Relaxed surfaces of La9O20 (Cm)

Miller indices refer to the conventional cell with roughly a = 6.8 Å, b = 4.1 Å, c = 32.3 Å, beta = 95.8°. A slab's termination, or an adsorbate's site, needn't be the most stable one. Unless it was free, the lattice is the bulk crystal's, which may come from another functional.

A (001) slab (9 La and 20 O atoms, net moment 1 μB), relaxed in r2SCAN with the first 19 atoms held:
29
Lattice="3.981 0 0 -1.8652 3.517 0 0 0 45.3937" pbc="T T F"
O 2.762 0.734 12.975
La -1.091 3.051 13.638
O 0.93 1.835 14.901
O -0.034 2.415 15.866
La 1.989 1.198 17.206
O -1.863 3.516 17.788
O 1.981 1.203 19.626
La 3.976 0.003 20.275
O 0.149 2.305 21.54
O -0.817 2.886 22.501
La 1.207 1.669 23.842
O 3.201 0.469 24.424
O 1.199 1.674 26.262
La 3.193 0.474 26.912
O -0.633 2.775 28.176
O -1.599 3.357 29.137
La 0.425 2.139 30.478
O 2.418 0.94 31.059
O 0.418 2.143 32.902
O 2.21 1.066 7.843
O 1.121 1.72 7.944
O 0.757 1.939 9.332
La 2.784 0.72 10.553
O -1.087 3.049 11.209
La 2.406 0.947 33.517
O -1.396 3.235 34.843
O 3.447 0.321 35.753
La -0.387 2.628 37.068
O 1.605 1.429 37.611

A (11-3) slab (36 La and 80 O atoms, net moment 4 μB), relaxed in r2SCAN with the first 75 atoms held:
116
Lattice="3.981 0 0 1.1846 33.3253 0 0 0 32.3457" pbc="T T F"
La 0.519 10.204 12.047
O 4.183 28.505 12.162
La 3.126 30.894 12.162
O 1.107 7.464 12.436
La 2.526 13.482 12.374
O 1.469 15.799 12.394
La 3.941 0.846 12.494
O 2.897 3.13 12.515
O 3.435 19.746 12.562
O 2.522 11.113 13.03
O 4.486 15.023 13.21
La 3.427 17.415 13.211
O 1.133 31.772 13.164
O 1.898 2.413 13.337
La 0.868 4.762 13.331
La 1.44 20.691 13.546
O 4.368 23.005 13.565
O 2.352 26.954 13.733
O 1.433 18.295 14.212
O 2.867 5.534 14.355
O 3.401 22.233 14.381
La 2.344 24.622 14.382
O 0.672 9.609 14.6
La 4.339 27.899 14.717
O 3.285 30.212 14.736
O 2.654 13.459 14.785
O 0.083 0.84 14.904
O 0.347 8.348 15.151
La 2.634 11.14 15.437
O 4.331 25.502 15.383
O 2.318 29.441 15.552
La 1.261 31.829 15.553
O 3.223 8.399 15.827
La 0.661 14.418 15.764
O 3.584 16.735 15.785
La 2.076 1.782 15.884
O 1.032 4.066 15.906
O 1.57 20.682 15.952
O 0.657 12.048 16.42
O 2.621 15.959 16.6
La 1.562 18.35 16.601
O 3.248 32.708 16.554
O 4.013 3.348 16.727
La 2.983 5.698 16.722
La 3.556 21.627 16.936
O 2.503 23.941 16.955
O 4.468 27.889 17.123
O 3.549 19.231 17.602
O 1.002 6.47 17.745
O 1.536 23.169 17.771
La 4.459 25.558 17.772
O 2.787 10.544 17.991
La 2.473 28.834 18.107
O 1.42 31.148 18.126
O 0.789 14.395 18.175
O 2.199 1.776 18.294
O 2.463 9.284 18.541
La 0.769 12.076 18.827
O 2.466 26.438 18.773
O 4.434 30.377 18.942
La 3.377 32.765 18.943
O 1.357 9.335 19.217
La 2.776 15.354 19.155
O 1.719 17.671 19.175
La 0.211 2.718 19.274
O 3.147 5.002 19.296
O 3.685 21.617 19.343
O 2.773 12.984 19.811
O 0.199 0.318 19.944
O 0.756 16.895 19.99
La 3.677 19.286 19.991
O 2.148 4.284 20.117
La 1.118 6.634 20.112
La 1.691 22.563 20.326
O 4.618 24.876 20.345
O 0.409 9.122 6.78
O 0.418 7.772 7.005
O 2.392 11.68 8.191
O 0.414 7.507 8.329
La 2.401 9.477 8.609
O 3.299 15.012 8.934
La 4.373 12.62 9.009
O 1.285 18.766 9.344
O 0.403 10.262 9.675
O 2.441 14.233 9.869
La 1.294 16.516 9.875
O 2.228 22.144 10.116
La 3.262 19.734 10.169
O 4.173 25.924 10.503
O 3.271 17.341 10.864
O 1.329 21.365 11.012
La 4.186 23.678 11.045
O 2.497 8.685 11.116
La 2.17 26.902 11.338
O 1.135 29.321 11.325
O 0.54 12.561 11.392
O 2.16 7.403 11.595
O 3.127 33.17 11.649
O 2.183 24.513 12.029
O 2.637 28.882 20.453
O 1.691 20.266 20.839
O 3.119 7.382 21.11
O 3.674 24.073 21.176
La 2.648 26.524 21.167
La 4.615 29.743 21.446
O 3.484 32.017 21.474
O 0.354 2.707 21.627
O 4.627 27.48 21.995
La 0.364 0.337 22.327
O 2.595 31.23 22.374
La 2.343 3.538 22.606
O 1.176 5.737 22.613
O 2.342 1.278 23.156
La 3.262 7.42 23.396
O 0.284 5.043 23.56
O 1.258 8.298 23.988

A (11-3) slab (36 La and 80 O atoms, net moment 4 μB), relaxed in r2SCAN with the first 46 atoms held:
116
Lattice="3.981 0 0 1.1846 33.3253 0 0 0 28.9822" pbc="T T F"
La 0.519 10.204 12.047
O 4.183 28.505 12.162
La 3.126 30.894 12.162
O 1.107 7.464 12.436
La 2.526 13.482 12.374
O 1.469 15.799 12.394
La 3.941 0.846 12.494
O 2.897 3.13 12.515
O 3.435 19.746 12.562
O 2.522 11.113 13.03
O 4.486 15.023 13.21
La 3.427 17.415 13.211
O 1.133 31.772 13.164
O 1.898 2.413 13.337
La 0.868 4.762 13.331
La 1.44 20.691 13.546
O 4.368 23.005 13.565
O 2.352 26.954 13.733
O 1.433 18.295 14.212
O 2.867 5.534 14.355
O 3.401 22.233 14.381
La 2.344 24.622 14.382
O 0.672 9.609 14.6
La 4.339 27.899 14.717
O 3.285 30.212 14.736
O 2.654 13.459 14.785
O 0.083 0.84 14.904
O 0.347 8.348 15.151
La 2.634 11.14 15.437
O 4.331 25.502 15.383
O 2.318 29.441 15.552
La 1.261 31.829 15.553
O 3.223 8.399 15.827
La 0.661 14.418 15.764
O 3.584 16.735 15.785
La 2.076 1.782 15.884
O 1.032 4.066 15.906
O 1.57 20.682 15.952
O 0.657 12.048 16.42
O 2.621 15.959 16.6
La 1.562 18.35 16.601
O 3.248 32.708 16.554
O 4.013 3.348 16.727
La 2.983 5.698 16.722
La 3.556 21.627 16.936
O 2.503 23.941 16.955
O 0.371 7.923 7.697
O 2.988 28.64 7.711
O 2.079 25.295 7.771
O 4.171 6.577 8.005
La 4.002 26.257 7.959
O 2.365 11.5 8.158
O 4.941 32.259 8.29
O 3.055 6.384 8.71
La 2.368 9.281 8.719
O 3.312 14.931 8.947
La 4.923 30.032 8.851
O 0.76 2.316 9.043
La 4.344 12.499 8.979
O 2.681 28.11 9.06
La 2.947 33.236 9.107
O 1.281 18.709 9.342
O 0.376 10.156 9.677
O 2.403 14.138 9.822
O 2.945 30.907 9.826
O 3.801 1.588 9.943
La 1.292 16.45 9.874
La 2.805 3.84 10.05
La 3.261 19.677 10.162
O 2.282 22.098 10.215
O 4.216 25.908 10.348
O 3.269 17.294 10.86
O 0.783 4.545 10.959
O 1.306 21.314 11.016
La 4.244 23.62 11.031
O 2.516 8.698 11.167
La 2.236 26.935 11.302
O 1.158 29.276 11.335
O 0.535 12.539 11.359
O 3.13 33.264 11.487
O 2.151 7.395 11.633
O 2.222 24.53 11.996
O 4.466 27.914 17.094
O 3.548 19.224 17.598
O 1.003 6.445 17.721
O 1.532 23.19 17.777
La 4.447 25.571 17.808
O 2.752 10.578 18.022
O 0.778 14.485 18.122
La 2.445 28.874 18.067
O 1.385 31.114 18.075
O 2.221 1.794 18.233
O 2.339 9.329 18.507
O 2.47 26.559 18.772
La 0.744 12.181 18.857
O 4.41 30.317 18.887
La 3.413 32.791 18.95
La 2.763 15.381 19.103
O 1.664 17.63 19.145
La 0.229 2.667 19.215
O 3.062 4.852 19.219
O 1.352 9.436 19.348
O 3.732 21.566 19.267
O 2.74 13.104 19.653
O 0.228 0.383 19.771
La 1.174 6.569 20.023
O 0.767 16.828 20.024
La 3.731 19.29 19.994
O 3.858 24.302 20.034
O 2.148 4.142 20.131
La 1.752 22.48 20.256
O 3.164 7.298 20.784
O 1.735 20.248 20.819
La 2.708 26.216 21.17
O 3.694 23.809 21.421
O 4.63 27.152 21.357

A (201) slab (36 La and 80 O atoms, net moment 3.7 μB), relaxed in r2SCAN with the first 45 atoms held:
116
Lattice="4.1043 0 0 -2.0522 32.8108 0 0 0 28.7293" pbc="T T F"
La 2.052 7.468 12.116
La 0 17.385 12.116
O 0 21.632 12.075
O 2.052 32.222 12.281
O 0 28.313 12.532
O 2.052 9.832 12.583
La 2.052 14.158 12.562
La 0 24.069 12.573
O 2.052 2.071 12.94
O 0 6.026 12.894
O 0 4.616 12.988
O 2.052 16.529 13.045
La 2.052 20.841 13.019
La 0 30.755 13.024
O 0 12.632 13.318
O 2.052 23.212 13.502
La 2.052 27.524 13.476
O 0 19.314 13.773
La 0 1.386 13.919
O 2.052 29.899 13.961
O 0 4.225 14.225
O 0 11.458 14.222
O 0 25.997 14.23
O 2.052 7.599 14.5
O 0 18.143 14.682
O 0 32.657 14.665
La 2.052 10.007 14.996
O 2.052 14.255 14.959
O 0 24.827 15.139
O 2.052 20.937 15.415
La 0 6.774 15.456
La 2.052 16.691 15.456
O 0 31.528 15.621
O 0 9.138 15.923
La 0 13.464 15.902
La 2.052 23.374 15.913
O 2.052 27.619 15.871
O 2.052 5.332 16.234
O 0 1.377 16.28
O 2.052 3.922 16.328
O 0 15.835 16.385
La 0 20.147 16.359
La 2.052 30.06 16.364
O 2.052 11.938 16.658
La 0 26.83 16.815
O 2.052 9.095 7.967
O 0 31.931 8.073
O 2.052 15.695 8.284
O 0 19.45 8.307
La 2.052 11.285 8.441
O 0 26.069 8.661
La 0 8.174 8.774
La 2.052 18.301 8.77
O 2.052 0.159 8.903
O 2.052 22.453 8.883
O 0 10.637 9.178
La 0 15.083 9.183
La 2.052 24.724 9.257
O 2.052 6.766 9.391
O 2.052 29.107 9.388
O 2.052 5.333 9.606
La 0 21.502 9.577
La 2.052 31.367 9.699
O 2.052 13.242 9.85
O 0 17.165 9.828
O 0 2.827 10.006
La 0 28.201 10.11
O 0 24.033 10.216
O 2.052 20.049 10.509
La 2.052 2.225 10.644
O 0 30.679 10.69
O 2.052 12.069 10.768
O 2.052 5.059 10.897
O 2.052 26.712 10.938
O 0 8.356 11.074
O 2.052 18.815 11.317
O 0 0.534 11.35
O 0 14.863 11.612
La 0 10.726 11.721
O 2.052 25.527 11.806
O 0 22.516 16.87
La 2.052 0.77 17.088
O 2.052 18.633 17.13
O 0 29.339 17.359
O 2.052 3.526 17.61
O 2.052 10.756 17.559
O 2.052 25.357 17.602
O 0 6.766 17.816
O 2.052 17.431 17.985
O 2.052 32.089 18.213
O 0 13.496 18.253
La 0 9.195 18.408
O 2.052 24.126 18.412
O 0 20.131 18.729
La 2.052 6.026 18.775
La 0 16.036 18.817
O 2.052 8.254 19.067
La 2.052 12.845 19.136
O 0 27.03 19.095
La 0 22.71 19.372
O 2.052 31.132 19.356
O 2.052 1.009 19.539
O 2.052 15.038 19.548
La 2.052 19.463 19.694
La 0 29.14 19.781
O 0 11.301 20.015
O 0 3.531 20.105
O 0 4.909 20.134
O 2.052 21.716 20.055
La 2.052 25.938 20.14
La 0 0.552 20.234
O 0 18.101 20.221
O 0 24.73 20.607
O 2.052 28.412 20.619
O 0 10.233 20.814
O 0 2.972 21.31

A (100) slab (36 La and 80 O atoms, net moment 3.6 μB), relaxed in r2SCAN with the first 44 atoms held:
116
Lattice="4.1043 0 0 0 32.2897 0 0 0 29.0506" pbc="T T F"
O 0 14.845 12.177
La 0 24.015 12.183
O 0 8.178 12.409
La 0 17.32 12.42
La 2.052 1.938 12.475
O 2.052 4.794 12.484
La 0 10.625 12.654
La 2.052 27.545 12.723
La 2.052 20.851 12.96
O 2.052 29.958 12.961
La 2.052 14.156 13.197
O 2.052 23.259 13.195
O 0 0.484 13.375
La 2.052 7.456 13.445
O 2.052 16.565 13.432
O 0 26.104 13.631
O 2.052 9.855 13.666
O 0 19.41 13.868
O 0 12.717 14.107
O 0 6.102 14.369
O 0 31.75 14.443
O 0 4.71 14.608
O 0 25.034 14.657
O 2.052 2.174 14.823
O 0 18.339 14.893
O 0 11.643 15.128
O 2.052 27.887 15.096
O 2.052 21.194 15.334
La 2.052 30.367 15.334
O 2.052 14.5 15.571
La 2.052 23.67 15.577
O 2.052 7.833 15.803
La 2.052 16.975 15.814
La 0 1.593 15.868
O 0 4.449 15.878
La 2.052 10.28 16.048
La 0 27.2 16.117
La 0 20.506 16.354
O 0 29.612 16.354
La 0 13.811 16.591
O 0 22.914 16.589
O 2.052 0.139 16.769
La 0 7.111 16.839
O 0 16.219 16.826
O 2.052 1.18 7.924
O 0 25.649 8.15
O 0 5.567 8.193
O 0 18.914 8.299
La 2.052 31.097 8.447
O 0 12.302 8.626
O 2.052 28.76 8.556
O 0 4.441 8.684
O 2.052 22.029 8.67
La 2.052 24.35 8.809
O 2.052 15.342 8.922
La 0 1.677 9.123
O 2.052 8.702 9.106
La 2.052 17.647 9.055
La 2.052 11.119 9.254
La 0 27.772 9.252
O 0 31.034 9.404
La 0 21.203 9.518
La 0 14.492 9.72
O 0 23.66 9.868
La 0 8.004 9.952
O 0 17.036 10.079
O 2.052 0.588 10.187
O 2.052 26.479 10.285
O 0 10.239 10.367
O 2.052 19.785 10.501
O 2.052 13.112 10.774
O 2.052 6.365 10.878
O 2.052 5.022 11.183
O 0 2.355 11.289
O 2.052 25.376 11.253
O 2.052 32.01 11.359
O 2.052 18.695 11.487
O 0 28.274 11.616
O 2.052 11.989 11.712
O 0 21.559 11.922
La 0 30.712 11.95
O 0 9.5 17.059
O 2.052 25.813 17.06
O 2.052 19.118 17.292
O 2.052 12.426 17.51
O 2.052 5.689 17.908
O 2.052 31.431 17.871
O 2.052 24.704 18.028
O 2.052 4.333 18.131
O 0 1.821 18.181
O 2.052 18.017 18.274
O 0 27.523 18.439
O 2.052 11.323 18.491
O 0 20.79 18.703
La 0 29.882 18.764
O 0 14.103 18.935
La 0 23.287 19.026
La 2.052 1.261 19.119
O 0 7.425 19.14
La 0 16.598 19.243
O 2.052 4.042 19.415
La 0 9.914 19.474
La 2.052 26.789 19.488
O 2.052 29.133 19.615
La 2.052 20.153 19.711
O 2.052 22.469 19.847
La 2.052 13.469 19.944
O 2.052 15.783 20.076
O 0 25.547 20.21
O 0 32.157 20.233
O 2.052 9.144 20.302
La 2.052 6.88 20.376
O 0 18.883 20.475
O 0 12.211 20.704
O 0 1.054 20.835
O 0 6.444 21.569
